Relaxed point defects in NaNbTe2 (R3m)

Each is one defect in a periodic cell, named by the atoms that it adds and removes. Nearby atoms may have rearranged, and its site needn't be the most stable one. Unless it was free, the lattice is the bulk crystal's, which may come from another functional.

Nb in place of one Te atom (Na12Nb13Te23, charge -3), relaxed in r2SCAN+rVV10:
48
Lattice="-7.5949 2.1925 -8.0302 -1.8987 -7.6737 -8.0302 -9.4937 1.0962 8.0302" pbc="T T T"
Na -9.449 -5.557 -12.132
Te -9.469 -3.333 -9.853
Te -13.349 -3.211 -9.837
Nb -15.392 -4.285 -8.193
Nb -11.395 -4.376 -8.072
Nb -7.554 -4.398 -8.072
Nb -5.722 -1.173 -8.072
Nb -9.431 -1.177 -8.036
Nb -7.7 1.876 -7.938
Te -13.381 -3.28 -6.355
Te -17.2 -3.217 -6.401
Te -7.529 -6.533 -6.262
Te -9.475 -3.355 -6.304
Te -5.644 -3.352 -6.295
Te -11.316 -0.028 -6.273
Te -3.791 -6.61 -6.232
Te -7.548 -0.218 -6.142
Na -11.459 -4.379 -4.225
Na -15.219 -4.395 -4.144
Na -5.552 -1.183 -4.062
Na -17.047 -1.105 -4.132
Na -3.793 -4.424 -4.038
Na -9.49 -1.186 -4.025
Na -13.202 -1.096 -4.034
Na -11.405 2.201 -4.023
Na -7.9 -4.466 -3.791
Te -13.156 -5.569 -1.835
Te -15.134 -2.251 -1.843
Te -11.285 -2.306 -1.824
Te -3.735 -2.226 -1.756
Te -7.496 -2.099 -1.822
Te -17.07 0.993 -1.842
Te -13.326 1.103 -1.838
Te -9.465 1.096 -1.81
Te -5.602 1.087 -1.809
Nb -10.202 -5.06 -1.186
Nb -13.263 -3.354 -0.062
Nb -11.387 -0.028 -0.056
Nb -5.708 -3.185 0.02
Nb -3.736 -0.017 0.005
Nb -7.515 0.056 -0.001
Nb -9.244 -3.014 0.098
Te -13.305 1.148 1.645
Te -9.504 1.089 1.696
Te -11.407 -2.164 1.757
Te -7.438 -2.005 1.953
Na -11.385 -0.002 3.921
Na -7.647 0.373 4.243

Nb in place of one Te atom (Na12Nb13Te23, charge -2, atomic moments summing to 0.5 μB), relaxed in r2SCAN+rVV10:
48
Lattice="-7.5949 2.1925 -8.0302 -1.8987 -7.6737 -8.0302 -9.4937 1.0962 8.0302" pbc="T T T"
Na -9.445 -5.555 -12.132
Te -9.474 -3.339 -9.837
Te -13.339 -3.207 -9.84
Nb -15.387 -4.298 -8.217
Nb -11.411 -4.378 -8.065
Nb -7.549 -4.399 -8.064
Nb -5.722 -1.179 -8.073
Nb -9.437 -1.18 -8.023
Nb -7.694 1.875 -7.952
Te -13.405 -3.271 -6.371
Te -17.186 -3.222 -6.42
Te -7.53 -6.535 -6.26
Te -9.481 -3.363 -6.289
Te -5.644 -3.346 -6.291
Te -11.32 -0.028 -6.27
Te -3.78 -6.609 -6.238
Te -7.544 -0.211 -6.147
Na -11.517 -4.344 -4.236
Na -15.219 -4.4 -4.142
Na -5.549 -1.176 -4.061
Na -17.047 -1.109 -4.138
Na -3.787 -4.423 -4.04
Na -9.485 -1.166 -4.023
Na -13.209 -1.103 -4.036
Na -11.401 2.2 -4.022
Na -7.857 -4.463 -3.787
Te -13.162 -5.56 -1.827
Te -15.143 -2.254 -1.842
Te -11.285 -2.306 -1.811
Te -7.49 -2.092 -1.826
Te -17.081 0.974 -1.839
Te -13.323 1.084 -1.842
Te -9.46 1.101 -1.804
Te -5.607 1.09 -1.802
Te -3.729 -2.225 -1.75
Nb -10.197 -5.065 -1.206
Nb -13.272 -3.346 -0.052
Nb -11.377 -0.015 -0.051
Nb -5.707 -3.178 0.015
Nb -3.738 -0.014 0.006
Nb -7.521 0.054 0.001
Nb -9.236 -3.013 0.093
Te -13.307 1.149 1.641
Te -9.495 1.097 1.714
Te -11.399 -2.165 1.752
Te -7.436 -2.008 1.946
Na -11.394 -0.008 3.922
Na -7.637 0.331 4.25

Te in place of one Na atom (Na11Nb12Te25, charge -1), loosely relaxed in r2SCAN+rVV10:
48
Lattice="-7.5949 2.1925 -8.0302 -1.8987 -7.6737 -8.0302 -9.4937 1.0962 8.0302" pbc="T T T"
Te -9.499 -3.378 -9.752
Te -13.229 -3.262 -9.742
Nb -15.213 -4.357 -8.077
Nb -9.589 -1.134 -8.084
Nb -13.294 -1.062 -7.966
Nb -7.589 -4.353 -7.93
Nb -11.384 -4.337 -7.893
Te -7.591 0.096 -6.715
Te -3.707 -6.505 -6.362
Te -17.15 -3.255 -6.401
Te -5.649 -3.211 -6.27
Te -13.373 -3.273 -6.211
Te -9.455 -3.222 -6.18
Te -11.357 -0.013 -6.216
Te -7.49 -6.562 -6.132
Te -7.657 1.034 -4.171
Na -17.193 -1.229 -4.062
Na -3.719 -4.471 -4.014
Na -15.599 -4.413 -4.05
Na -11.446 -4.334 -4.01
Na -7.47 -4.326 -4.008
Na -13.317 -1.105 -4.005
Na -5.667 -1.138 -4.005
Na -10.976 2.156 -4.03
Na -9.54 -1.178 -3.941
Te -13.413 -5.419 -1.882
Te -9.417 -5.373 -1.895
Te -17.11 1.072 -1.898
Te -15.25 -2.216 -1.807
Te -3.846 -2.166 -1.771
Te -11.398 -2.118 -1.751
Te -13.177 1.138 -1.829
Te -7.557 -2.108 -1.684
Te -9.497 1.126 -1.516
Te -5.672 1.097 -1.544
Nb -11.409 -6.425 -0.23
Nb -13.332 -3.252 -0.056
Nb -15.095 0.01 -0.121
Nb -9.486 -3.241 -0.021
Nb -11.443 0.035 0.101
Nb -3.738 -0.005 0.068
Nb -7.579 0.015 0.176
Te -11.42 -2.21 1.763
Te -13.365 1.152 1.766
Te -7.62 -2.224 1.851
Te -9.519 1.121 1.907
Na -11.462 0.005 3.977
Na -7.545 0.009 4.018

Te in place of one Na atom (Na11Nb12Te25, charge -3), loosely relaxed in r2SCAN+rVV10:
48
Lattice="-7.5949 2.1925 -8.0302 -1.8987 -7.6737 -8.0302 -9.4937 1.0962 8.0302" pbc="T T T"
Te -9.491 -5.666 -11.934
Te -13.198 -3.292 -9.766
Te -9.518 -3.301 -9.622
Nb -15.18 -4.389 -8.127
Nb -13.301 -1.093 -7.982
Nb -9.549 -1.076 -8.014
Nb -11.398 -4.376 -7.874
Nb -7.59 -4.386 -7.904
Te -17.107 -3.292 -6.493
Te -7.54 0.001 -6.508
Te -3.707 -6.533 -6.422
Te -5.619 -3.226 -6.272
Te -13.391 -3.299 -6.213
Te -11.387 -0.019 -6.181
Te -7.498 -6.587 -6.106
Te -9.466 -3.214 -6.138
Na -15.602 -4.417 -4.068
Na -17.295 -1.445 -4.061
Na -3.667 -4.596 -4.023
Na -11.435 -4.342 -4.02
Na -7.474 -4.314 -4.012
Na -13.317 -1.137 -4.012
Na -9.267 -0.783 -4.031
Na -5.866 -0.816 -4.044
Na -10.958 2.191 -4.027
Te -13.394 -5.489 -1.889
Te -9.44 -5.445 -1.922
Te -17.148 1.007 -1.916
Te -15.275 -2.263 -1.828
Te -3.844 -2.195 -1.767
Te -11.363 -2.123 -1.815
Te -13.183 1.08 -1.846
Te -7.544 -2.109 -1.73
Te -9.518 1.065 -1.525
Te -5.665 1.059 -1.549
Nb -15.16 -0.022 -0.154
Nb -13.311 -3.269 -0.109
Nb -9.483 -3.259 -0.084
Nb -11.458 -0.029 0.109
Nb -3.754 -0.035 0.085
Nb -7.577 -0.013 0.174
Te -11.411 -2.279 1.748
Te -13.386 1.126 1.73
Te -7.643 -2.273 1.834
Te -9.533 1.076 1.913
Na -11.515 -0.056 3.945
Na -7.572 -0.058 4.015
Nb -9.507 1.101 7.827

Te in place of one Na atom (Na11Nb12Te25, charge -2, atomic moments summing to 0.8 μB), loosely relaxed in r2SCAN+rVV10:
48
Lattice="-7.5949 2.1925 -8.0302 -1.8987 -7.6737 -8.0302 -9.4937 1.0962 8.0302" pbc="T T T"
Te -9.487 -5.743 -11.978
Te -13.199 -3.289 -9.771
Te -9.508 -3.344 -9.637
Nb -15.175 -4.383 -8.121
Nb -13.299 -1.097 -7.988
Nb -9.554 -1.087 -8.037
Nb -11.402 -4.378 -7.874
Nb -7.584 -4.387 -7.898
Te -17.1 -3.279 -6.492
Te -7.564 0.005 -6.513
Te -3.73 -6.525 -6.43
Te -5.62 -3.23 -6.262
Te -13.383 -3.296 -6.214
Te -11.382 -0.016 -6.2
Te -7.493 -6.592 -6.11
Te -9.468 -3.216 -6.149
Na -15.584 -4.408 -4.059
Na -17.278 -1.42 -4.061
Na -3.672 -4.587 -4.025
Na -11.429 -4.339 -4.022
Na -7.483 -4.315 -4.012
Na -13.313 -1.131 -4.012
Na -9.294 -0.82 -4.023
Na -5.854 -0.845 -4.044
Na -10.978 2.188 -4.022
Te -13.389 -5.474 -1.888
Te -9.44 -5.441 -1.914
Te -17.132 1.017 -1.903
Te -15.271 -2.246 -1.816
Te -3.848 -2.199 -1.779
Te -11.365 -2.124 -1.813
Te -13.195 1.084 -1.835
Te -7.544 -2.103 -1.729
Te -9.515 1.068 -1.511
Te -5.684 1.071 -1.54
Nb -13.313 -3.258 -0.101
Nb -9.481 -3.252 -0.082
Nb -15.159 -0.019 -0.126
Nb -11.457 -0.027 0.103
Nb -3.762 -0.038 0.06
Nb -7.58 -0.009 0.183
Te -11.408 -2.271 1.747
Te -13.376 1.133 1.74
Te -7.635 -2.269 1.83
Te -9.536 1.076 1.916
Na -11.499 -0.055 3.959
Na -7.57 -0.054 4.013
Nb -9.51 1.116 7.833

Te in place of one Nb atom (Na12Nb11Te25, charge +1, atomic moments summing to 1.6 μB), relaxed in r2SCAN+rVV10:
48
Lattice="-7.5949 2.1925 -8.0302 -1.8987 -7.6737 -8.0302 -9.4937 1.0962 8.0302" pbc="T T T"
Na -9.545 -5.489 -12.202
Te -7.721 -0.189 -9.903
Te -9.515 -3.374 -9.84
Te -13.242 -3.277 -9.805
Nb -11.398 -4.418 -8.034
Nb -7.618 -4.365 -8.032
Nb -3.895 -4.363 -8.044
Nb -15.126 -4.335 -8.037
Nb -9.571 -1.251 -8.032
Nb -5.726 -1.138 -8.044
Te -7.653 -6.553 -6.263
Te -3.887 -6.541 -6.256
Te -13.236 -3.282 -6.257
Te -5.701 -3.271 -6.263
Te -11.405 0.015 -6.287
Te -9.527 -3.367 -6.228
Te -16.881 -3.081 -6.16
Te -7.703 -0.219 -6.163
Na -3.788 -4.417 -4.058
Na -7.464 -4.347 -4.111
Na -17.121 -1.073 -4.053
Na -11.4 2.227 -4.069
Na -11.487 -4.451 -3.97
Na -15.157 -4.408 -3.992
Na -9.608 -1.176 -3.964
Na -13.29 -1.105 -4.026
Na -5.641 -1.077 -4.03
Te -9.295 -5.244 -1.892
Te -13.376 -5.469 -1.786
Te -15.222 -2.183 -1.804
Te -7.531 -2.131 -1.813
Te -13.298 1.107 -1.788
Te -9.523 1.082 -1.794
Te -5.763 1.123 -1.79
Te -11.419 -2.208 -1.736
Te -3.824 -2.191 -1.741
Nb -5.731 -3.277 0.011
Nb -9.373 -3.136 0.009
Nb -11.424 0.014 -0.007
Nb -7.642 0.01 -0.002
Nb -3.901 0.053 -0.007
Te -16.259 2.869 -0.004
Te -11.421 -2.192 1.736
Te -13.305 1.108 1.749
Te -7.54 -2.115 1.831
Te -9.531 1.082 1.775
Na -11.45 0.051 4.008
Na -7.637 0.061 4.06

Te in place of one Nb atom (Na12Nb11Te25, charge -1), relaxed in r2SCAN+rVV10:
48
Lattice="-7.5949 2.1925 -8.0302 -1.8987 -7.6737 -8.0302 -9.4937 1.0962 8.0302" pbc="T T T"
Na -9.467 -5.493 -12.194
Te -9.47 -3.351 -9.792
Te -13.199 -3.261 -9.809
Nb -11.388 -4.412 -8.021
Nb -7.513 -4.362 -8.022
Nb -15.076 -4.293 -8.034
Nb -3.92 -4.261 -8.04
Nb -5.656 -1.317 -8.038
Nb -9.408 -1.171 -8.029
Nb -13.291 -1.09 -8.013
Te -7.622 -6.562 -6.257
Te -17.079 -3.26 -6.337
Te -9.472 -3.329 -6.263
Te -11.356 0.025 -6.272
Te -13.207 -3.263 -6.228
Te -7.455 -0.242 -6.154
Te -3.928 -6.371 -6.101
Te -5.686 -3.331 -6.142
Na -15.304 -4.328 -4.224
Na -17.08 -1.215 -4.188
Na -11.29 -4.397 -3.981
Na -7.564 -4.385 -3.973
Na -9.486 -1.15 -4.019
Na -13.241 -1.072 -4.02
Na -5.554 -1.107 -3.954
Na -11.443 2.199 -4.001
Na -3.694 -4.278 -3.926
Te -13.465 -5.266 -1.991
Te -15.2 -2.248 -1.896
Te -16.962 0.822 -1.917
Te -9.399 -5.423 -1.811
Te -7.529 -2.142 -1.776
Te -9.475 1.104 -1.806
Te -5.737 1.116 -1.772
Te -11.359 -2.179 -1.743
Te -3.766 -2.175 -1.729
Te -13.279 1.122 -1.73
Nb -9.392 -3.207 0
Te -0.952 -0.514 -0.036
Nb -11.351 0.031 -0.002
Nb -7.625 0.016 0.011
Nb -3.824 0.125 -0.002
Te -11.374 -2.175 1.733
Te -13.282 1.112 1.715
Te -7.54 -2.143 1.803
Te -9.489 1.101 1.803
Na -11.349 0.011 4.007
Na -7.57 0.076 4.062

Te in place of one Nb atom (Na12Nb11Te25, charge -3), loosely relaxed in r2SCAN+rVV10:
48
Lattice="-7.5949 2.1925 -8.0302 -1.8987 -7.6737 -8.0302 -9.4937 1.0962 8.0302" pbc="T T T"
Na -9.551 -5.457 -12.244
Te -4.032 -6.633 -9.901
Te -13.161 -3.3 -9.79
Te -9.486 -3.345 -9.819
Nb -3.962 -4.459 -7.992
Nb -15.011 -4.386 -8.03
Nb -11.342 -4.431 -8.016
Nb -7.604 -4.38 -8.021
Nb -9.513 -1.185 -8.029
Nb -13.288 -1.112 -8.021
Nb -5.736 -1.14 -8.035
Te -11.392 -0.023 -6.27
Te -7.625 0.024 -6.281
Te -7.718 -6.577 -6.247
Te -13.175 -3.304 -6.225
Te -9.484 -3.324 -6.234
Te -5.699 -3.238 -6.241
Te -16.784 -3.248 -6.135
Te -4.231 -6.538 -5.977
Na -7.373 -4.333 -4.15
Na -9.441 -1.128 -4.077
Na -5.734 -1.025 -4.085
Na -15.135 -4.402 -4.035
Na -3.765 -4.333 -4.024
Na -17.077 -1.053 -3.996
Na -13.269 -1.14 -4.031
Na -11.323 -4.491 -3.924
Na -11.634 2.153 -3.925
Te -9.06 -5.441 -2.089
Te -11.389 -2.254 -1.756
Te -15.201 -2.196 -1.794
Te -7.521 -2.155 -1.82
Te -17.13 1.083 -1.792
Te -9.531 1.066 -1.806
Te -5.772 1.127 -1.811
Te -3.8 -2.215 -1.743
Te -13.32 1.044 -1.732
Nb -9.294 -3.339 -0.056
Te -11.346 -5.332 0.031
Nb -11.401 -0.025 -0.001
Nb -7.639 0.019 -0.025
Nb -3.997 -0.001 0.018
Te -11.358 -2.254 1.73
Te -13.301 1.065 1.745
Te -7.557 -2.149 1.775
Te -9.521 1.051 1.781
Na -11.38 -0.101 4
Na -7.695 -0.064 4.072

Te in place of one Nb atom (Na12Nb11Te25, charge -2, atomic moments summing to 0.8 μB), relaxed in r2SCAN+rVV10:
48
Lattice="-7.5949 2.1925 -8.0302 -1.8987 -7.6737 -8.0302 -9.4937 1.0962 8.0302" pbc="T T T"
Na -9.479 -5.495 -12.204
Te -9.468 -3.356 -9.807
Te -13.195 -3.254 -9.809
Nb -11.376 -4.407 -8.023
Nb -7.525 -4.356 -8.023
Nb -15.065 -4.302 -8.034
Nb -3.937 -4.27 -8.042
Nb -5.658 -1.294 -8.037
Nb -9.364 -1.205 -8.026
Nb -13.282 -1.082 -8.011
Te -17.093 -3.278 -6.349
Te -11.339 0.036 -6.277
Te -7.621 -6.551 -6.247
Te -13.202 -3.257 -6.229
Te -9.471 -3.337 -6.249
Te -5.692 -3.314 -6.154
Te -3.928 -6.35 -6.08
Te -7.454 -0.258 -6.095
Na -15.301 -4.313 -4.231
Na -17.08 -1.234 -4.207
Na -11.291 -4.401 -3.981
Na -7.559 -4.375 -3.969
Na -9.497 -1.161 -4.007
Na -13.237 -1.075 -4.021
Na -11.437 2.202 -4
Na -3.702 -4.261 -3.922
Na -5.538 -1.122 -3.936
Te -13.468 -5.246 -2.016
Te -16.963 0.812 -1.971
Te -15.207 -2.227 -1.885
Te -9.404 -5.427 -1.814
Te -7.522 -2.14 -1.775
Te -9.473 1.098 -1.8
Te -5.738 1.126 -1.786
Te -11.363 -2.188 -1.736
Te -3.744 -2.165 -1.714
Te -13.279 1.115 -1.738
Nb -9.379 -3.21 0.002
Te -1.05 -0.592 -0.029
Nb -11.357 0.028 -0.003
Nb -7.611 0.016 0.012
Nb -3.824 0.178 -0.004
Te -11.38 -2.183 1.727
Te -13.284 1.105 1.722
Te -7.532 -2.143 1.81
Te -9.485 1.1 1.794
Na -11.347 0.016 4.006
Na -7.568 0.08 4.056

Te in place of one Nb atom (Na12Nb11Te25, charge +2, atomic moments summing to 0.8 μB), relaxed in r2SCAN+rVV10:
48
Lattice="-7.5949 2.1925 -8.0302 -1.8987 -7.6737 -8.0302 -9.4937 1.0962 8.0302" pbc="T T T"
Na -9.528 -5.544 -12.205
Te -4.043 -6.597 -9.884
Te -13.182 -3.275 -9.856
Te -9.501 -3.382 -9.822
Nb -14.974 -4.357 -8.024
Nb -11.413 -4.42 -8.033
Nb -7.596 -4.418 -8.029
Nb -3.841 -4.377 -8.049
Nb -9.506 -1.224 -8.039
Nb -5.732 -1.201 -8.044
Nb -13.289 -1.137 -8.023
Te -9.508 -3.363 -6.26
Te -5.683 -3.311 -6.265
Te -7.607 -0.103 -6.282
Te -11.385 -0.016 -6.289
Te -7.686 -6.57 -6.214
Te -4.055 -6.554 -6.178
Te -13.174 -3.278 -6.2
Te -16.783 -3.227 -6.188
Na -15.175 -4.426 -4.054
Na -7.494 -4.304 -4.1
Na -9.451 -1.137 -4.069
Na -5.7 -1.084 -4.068
Na -11.342 -4.482 -3.963
Na -3.728 -4.356 -4.031
Na -17.088 -1.074 -4.002
Na -13.285 -1.104 -4.017
Na -11.502 2.11 -3.963
Te -9.17 -5.448 -1.856
Te -15.201 -2.236 -1.801
Te -11.37 -2.225 -1.796
Te -7.545 -2.164 -1.777
Te -17.118 0.996 -1.775
Te -9.518 1.055 -1.78
Te -5.779 1.107 -1.811
Te -3.805 -2.212 -1.743
Te -13.314 1.074 -1.737
Te -11.355 -5.636 -0.001
Nb -9.413 -3.249 -0.007
Nb -11.416 -0.05 -0.009
Nb -7.614 0.005 -0.001
Nb -3.979 0.015 0.004
Te -13.299 1.072 1.731
Te -11.378 -2.221 1.757
Te -7.551 -2.16 1.777
Te -9.528 1.056 1.764
Na -11.365 -0.084 4.01
Na -7.698 -0.071 4.063

One Na vacancy (Na31Nb32Te64, charge -1), relaxed in r2SCAN+rVV10:
127
Lattice="15.1899 0 0 7.5949 -13.1548 0 7.5949 4.3849 -16.0603" pbc="T T T"
Nb 15.188 -2.187 -16.056
Nb 13.294 1.096 -16.057
Nb 17.085 1.096 -16.055
Nb 22.785 -8.763 -16.048
Nb 20.883 -5.481 -16.045
Nb 24.682 -5.481 -16.045
Nb 11.387 -2.193 -16.047
Nb 18.991 -2.192 -16.047
Nb 22.782 -2.19 -16.044
Te 17.055 -7.694 -14.299
Te 20.871 -7.681 -14.28
Te 24.7 -7.68 -14.278
Te 28.513 -7.69 -14.298
Te 15.19 -4.392 -14.298
Te 18.972 -4.395 -14.279
Te 22.783 -4.386 -14.274
Te 26.593 -4.396 -14.279
Te 13.291 -1.096 -14.285
Te 17.088 -1.097 -14.285
Te 20.888 -1.079 -14.278
Te 24.68 -1.081 -14.279
Te 11.386 2.194 -14.299
Te 15.19 2.193 -14.285
Te 18.993 2.197 -14.296
Te 22.786 2.229 -14.298
Na 18.892 -8.774 -12.07
Na 22.787 -8.77 -12.061
Na 26.682 -8.767 -12.063
Na 13.34 -5.558 -12.066
Na 17.04 -5.573 -12.065
Na 20.872 -5.49 -12.06
Na 24.692 -5.49 -12.059
Na 11.394 -2.192 -12.061
Na 15.19 -2.208 -12.067
Na 18.988 -2.192 -12.061
Na 22.782 -2.181 -12.059
Na 13.28 1.101 -12.066
Na 17.1 1.102 -12.067
Na 9.45 1.176 -12.067
Na 20.936 1.181 -12.064
Te 13.312 -9.854 -9.792
Te 17.072 -9.854 -9.793
Te 20.872 -9.859 -9.808
Te 24.699 -9.859 -9.808
Te 11.398 -6.579 -9.796
Te 15.189 -6.596 -9.792
Te 18.981 -6.582 -9.796
Te 22.784 -6.576 -9.802
Te 9.492 -3.288 -9.802
Te 13.292 -3.304 -9.807
Te 17.086 -3.304 -9.808
Te 20.886 -3.289 -9.802
Te 7.595 0.007 -9.796
Te 11.38 0.009 -9.807
Te 15.19 0 -9.813
Te 19.001 0.01 -9.808
Nb 11.403 -10.954 -8.023
Nb 15.19 -10.956 -8.016
Nb 18.977 -10.956 -8.022
Nb 22.784 -10.956 -8.038
Nb 9.492 -7.669 -8.026
Nb 13.295 -7.673 -8.016
Nb 17.083 -7.673 -8.016
Nb 20.886 -7.669 -8.025
Nb 7.594 -4.383 -8.025
Nb 11.388 -4.383 -8.025
Nb 15.189 -4.393 -8.022
Nb 18.989 -4.385 -8.026
Nb 5.698 -1.095 -8.025
Nb 9.491 -1.096 -8.025
Nb 13.288 -1.096 -8.037
Nb 17.092 -1.097 -8.038
Te 20.887 -9.866 -6.263
Te 24.683 -9.866 -6.263
Te 11.39 -6.574 -6.252
Te 18.99 -6.576 -6.253
Te 22.785 -6.576 -6.257
Te 9.492 -3.289 -6.256
Te 13.29 -3.286 -6.262
Te 17.089 -3.288 -6.263
Te 20.885 -3.289 -6.257
Te 7.595 -0.002 -6.252
Te 11.394 -0.002 -6.263
Te 15.19 0 -6.273
Te 18.986 -0.001 -6.263
Te 13.294 -9.864 -6.243
Te 17.087 -9.865 -6.245
Te 15.19 -6.578 -6.244
Na 11.396 -10.961 -4.036
Na 15.189 -10.961 -4.023
Na 18.986 -10.961 -4.037
Na 22.784 -10.961 -4.042
Na 9.491 -7.679 -4.032
Na 13.292 -7.675 -4.023
Na 17.085 -7.676 -4.025
Na 20.887 -7.682 -4.031
Na 7.595 -4.385 -4.026
Na 11.393 -4.381 -4.03
Na 15.19 -4.387 -4.036
Na 18.981 -4.382 -4.031
Na 5.69 -1.098 -4.032
Na 9.497 -1.098 -4.031
Na 13.29 -1.097 -4.039
Na 17.09 -1.103 -4.042
Te 9.498 -12.056 -1.794
Te 13.292 -12.056 -1.766
Te 17.089 -12.056 -1.766
Te 20.88 -12.053 -1.793
Te 7.595 -8.768 -1.772
Te 11.395 -8.77 -1.766
Te 15.188 -8.77 -1.756
Te 18.981 -8.771 -1.766
Te 5.69 -5.485 -1.769
Te 9.498 -5.484 -1.767
Te 13.293 -5.482 -1.765
Te 17.084 -5.486 -1.766
Te 3.798 -2.193 -1.773
Te 7.595 -2.186 -1.768
Te 11.39 -2.192 -1.772
Te 15.19 -2.199 -1.793
Nb 11.381 -13.145 -0.002
Nb 18.999 -13.146 -0.001
Nb 9.495 -9.879 -0.002
Nb 20.884 -9.875 -0.002
Nb 13.301 -3.28 -0.001
Nb 17.077 -3.283 -0.002
Nb 15.187 0.001 -0.025
